Relaxed structures from a DFT study of N(CH3)3 adsorbed on Al-terminated Al3Ta(110)

They can include metastable forms and reference structures, such as a clean host or a free molecule. Learned potentials proposed many of the starting structures, and made any amorphous part.

A slab (Al66C3H9NTa18), relaxed in rev-vdW-DF2 with the first 48 atoms held:
97
Lattice="10.8783 0 0 -2.7196 12.8247 0 0 0 25" pbc="T T F"
Al 1.36 2.138 6
Al 4.079 2.138 6
Al 6.799 2.138 6
Al 9.518 2.138 6
Al -1.36 6.412 6
Al 1.36 6.412 6
Al 4.079 6.412 6
Al 6.799 6.412 6
Al -1.36 10.687 6
Al 1.36 10.687 6
Al 4.079 10.687 6
Al 6.799 10.687 6
Al 0 0 7.36
Ta 2.72 0 7.36
Al 5.439 0 7.36
Ta 8.159 0 7.36
Ta 0 4.275 7.36
Al 2.72 4.275 7.36
Ta 5.439 4.275 7.36
Al 8.159 4.275 7.36
Al 0 8.55 7.36
Ta 2.72 8.55 7.36
Al 5.439 8.55 7.36
Ta 8.159 8.55 7.36
Al 1.36 2.138 8.72
Al 4.079 2.138 8.72
Al 6.799 2.138 8.72
Al 9.518 2.138 8.72
Al -1.36 6.412 8.72
Al 1.36 6.412 8.72
Al 4.079 6.412 8.72
Al 6.799 6.412 8.72
Al -1.36 10.687 8.72
Al 1.36 10.687 8.72
Al 4.079 10.687 8.72
Al 6.799 10.687 8.72
Ta 0 0 10.079
Al 2.72 0 10.079
Ta 5.439 0 10.079
Al 8.159 0 10.079
Al 0 4.275 10.079
Ta 2.72 4.275 10.079
Al 5.439 4.275 10.079
Ta 8.159 4.275 10.079
Ta 0 8.55 10.079
Al 2.72 8.55 10.079
Ta 5.439 8.55 10.079
Al 8.159 8.55 10.079
Al 1.359 2.134 11.414
Al 4.08 2.139 11.413
Al 6.8 2.141 11.41
Al 9.521 2.138 11.415
Al -1.36 6.417 11.412
Al 1.357 6.413 11.415
Al 4.079 6.409 11.41
Al 6.798 6.412 11.415
Al 1.358 10.69 11.388
Al 4.08 10.687 11.411
Al 6.802 10.684 11.386
Al -1.359 10.688 11.45
Ta 8.162 0.001 12.785
Ta 0 4.276 12.789
Ta 5.44 4.276 12.787
Ta 2.718 8.547 12.787
Ta 8.153 8.561 12.793
Ta 0.007 12.819 12.785
Al 5.447 0.012 12.993
Al 2.719 4.275 13.002
Al 8.159 4.274 13.002
Al 5.432 8.535 12.991
Al -0.011 8.577 13.029
Al -2.708 12.802 13.02
Al 4.079 2.135 14.047
Al -1.36 6.413 14.045
Al 1.356 6.415 14.049
Al 1.382 10.699 13.987
Al 4.081 10.688 14.046
Al 6.782 10.669 13.982
Al 1.361 2.136 14.05
Al 6.8 2.14 14.05
Al 9.522 2.135 14.05
Al 4.081 6.409 14.051
Al 6.802 6.417 14.051
Al -1.35 10.708 14.219
N -1.344 10.765 16.411
H 8.828 8.773 16.504
H -0.274 8.942 16.521
H 8.142 12.362 16.511
H -0.272 12.591 16.514
H 7.424 10.724 16.608
H 0.736 11.128 16.623
C -1.215 9.37 16.895
C 8.273 11.35 16.919
C -0.22 11.576 16.931
H -1.219 9.347 18
H 8.292 11.396 18.023
H -0.262 11.613 18.035

A slab (Al66C3H9NTa18), relaxed in rev-vdW-DF2 with the first 48 atoms held:
97
Lattice="10.8783 0 0 -2.7196 12.8247 0 0 0 25" pbc="T T F"
Al 1.36 2.138 6
Al 4.079 2.138 6
Al 6.799 2.138 6
Al 9.518 2.138 6
Al -1.36 6.412 6
Al 1.36 6.412 6
Al 4.079 6.412 6
Al 6.799 6.412 6
Al -1.36 10.687 6
Al 1.36 10.687 6
Al 4.079 10.687 6
Al 6.799 10.687 6
Al 0 0 7.36
Ta 2.72 0 7.36
Al 5.439 0 7.36
Ta 8.159 0 7.36
Ta 0 4.275 7.36
Al 2.72 4.275 7.36
Ta 5.439 4.275 7.36
Al 8.159 4.275 7.36
Al 0 8.55 7.36
Ta 2.72 8.55 7.36
Al 5.439 8.55 7.36
Ta 8.159 8.55 7.36
Al 1.36 2.138 8.72
Al 4.079 2.138 8.72
Al 6.799 2.138 8.72
Al 9.518 2.138 8.72
Al -1.36 6.412 8.72
Al 1.36 6.412 8.72
Al 4.079 6.412 8.72
Al 6.799 6.412 8.72
Al -1.36 10.687 8.72
Al 1.36 10.687 8.72
Al 4.079 10.687 8.72
Al 6.799 10.687 8.72
Ta 0 0 10.079
Al 2.72 0 10.079
Ta 5.439 0 10.079
Al 8.159 0 10.079
Al 0 4.275 10.079
Ta 2.72 4.275 10.079
Al 5.439 4.275 10.079
Ta 8.159 4.275 10.079
Ta 0 8.55 10.079
Al 2.72 8.55 10.079
Ta 5.439 8.55 10.079
Al 8.159 8.55 10.079
Al 1.357 2.141 11.389
Al 4.079 2.137 11.411
Al 6.801 2.135 11.385
Al 1.36 6.413 11.414
Al 4.08 6.416 11.41
Al 6.801 6.411 11.415
Al 9.518 6.408 11.412
Al -1.362 10.687 11.414
Al 1.359 10.684 11.411
Al 4.078 10.686 11.414
Al 6.799 10.691 11.413
Al 9.518 2.137 11.451
Ta 2.716 -0.001 12.785
Ta 8.152 0.008 12.787
Ta 0.006 4.265 12.791
Ta 5.441 4.277 12.787
Ta 2.719 8.55 12.787
Ta 8.158 8.55 12.789
Al 10.867 0.024 13.015
Al 8.171 4.249 13.035
Al 2.727 4.288 12.99
Al -0.001 8.551 13.002
Al 5.439 8.55 13.002
Al 2.711 12.811 12.993
Al 4.077 2.137 14.046
Al 6.776 2.123 13.98
Al 1.376 2.156 13.988
Al -1.359 6.413 14.047
Al 1.357 6.409 14.049
Al 6.802 6.41 14.05
Al -1.364 10.691 14.05
Al 4.079 10.691 14.049
Al 6.797 10.69 14.049
Al 4.078 6.415 14.051
Al 1.359 10.685 14.051
Al 9.508 2.118 14.221
H 10.337 0.099 16.437
N 9.523 2.055 16.415
H 0.666 1.414 16.532
H -0.068 3.735 16.514
H 7.949 0.643 16.555
H 9.074 4.115 16.598
H 7.44 2.354 16.674
C 10.55 1.088 16.869
C 9.847 3.407 16.928
C 8.215 1.629 16.962
H 10.549 1.021 17.971
H 9.893 3.395 18.032
H 8.265 1.579 18.064

A slab (Al66C3H9NTa18), relaxed in rev-vdW-DF2 with the first 48 atoms held:
97
Lattice="10.8783 0 0 -2.7196 12.8247 0 0 0 25" pbc="T T F"
Al 1.36 2.138 6
Al 4.079 2.138 6
Al 6.799 2.138 6
Al 9.518 2.138 6
Al -1.36 6.412 6
Al 1.36 6.412 6
Al 4.079 6.412 6
Al 6.799 6.412 6
Al -1.36 10.687 6
Al 1.36 10.687 6
Al 4.079 10.687 6
Al 6.799 10.687 6
Al 0 0 7.36
Ta 2.72 0 7.36
Al 5.439 0 7.36
Ta 8.159 0 7.36
Ta 0 4.275 7.36
Al 2.72 4.275 7.36
Ta 5.439 4.275 7.36
Al 8.159 4.275 7.36
Al 0 8.55 7.36
Ta 2.72 8.55 7.36
Al 5.439 8.55 7.36
Ta 8.159 8.55 7.36
Al 1.36 2.138 8.72
Al 4.079 2.138 8.72
Al 6.799 2.138 8.72
Al 9.518 2.138 8.72
Al -1.36 6.412 8.72
Al 1.36 6.412 8.72
Al 4.079 6.412 8.72
Al 6.799 6.412 8.72
Al -1.36 10.687 8.72
Al 1.36 10.687 8.72
Al 4.079 10.687 8.72
Al 6.799 10.687 8.72
Ta 0 0 10.079
Al 2.72 0 10.079
Ta 5.439 0 10.079
Al 8.159 0 10.079
Al 0 4.275 10.079
Ta 2.72 4.275 10.079
Al 5.439 4.275 10.079
Ta 8.159 4.275 10.079
Ta 0 8.55 10.079
Al 2.72 8.55 10.079
Ta 5.439 8.55 10.079
Al 8.159 8.55 10.079
Al 1.359 2.133 11.411
Al 4.08 2.138 11.415
Al 6.8 2.141 11.411
Al 9.521 2.137 11.414
Al -1.359 6.417 11.413
Al 1.358 6.413 11.415
Al 4.079 6.409 11.41
Al 6.798 6.411 11.414
Al 1.357 10.69 11.384
Al 4.079 10.687 11.411
Al 6.801 10.684 11.391
Al -1.36 10.687 11.451
Ta 8.162 0.002 12.786
Ta 0 4.274 12.789
Ta 5.439 4.275 12.787
Ta 2.717 8.549 12.787
Ta 8.153 8.558 12.787
Ta 0.006 12.815 12.791
Al 5.447 0.015 12.992
Al 2.72 4.275 13.002
Al 8.159 4.274 13.001
Al 5.433 8.538 12.992
Al -0.011 8.574 13.031
Al -2.709 12.799 13.019
Al 1.361 2.136 14.044
Al 9.523 2.134 14.049
Al -1.361 6.411 14.047
Al 6.801 6.415 14.048
Al 1.381 10.704 13.979
Al 4.08 10.687 14.046
Al 6.78 10.673 13.991
Al 4.078 2.133 14.051
Al 6.798 2.141 14.051
Al 1.356 6.415 14.05
Al 4.08 6.41 14.05
Al -1.357 10.688 14.222
N -1.382 10.702 16.418
H 7.73 9.533 16.536
H 7.8 11.975 16.46
H -1.501 12.813 16.465
H -1.635 8.606 16.582
H 0.546 11.553 16.621
H 0.503 9.76 16.659
C 8.755 9.526 16.931
C -2.054 11.947 16.858
C -0.013 10.677 16.98
H 8.731 9.547 18.035
H -2.087 11.995 17.961
H -0.055 10.7 18.084
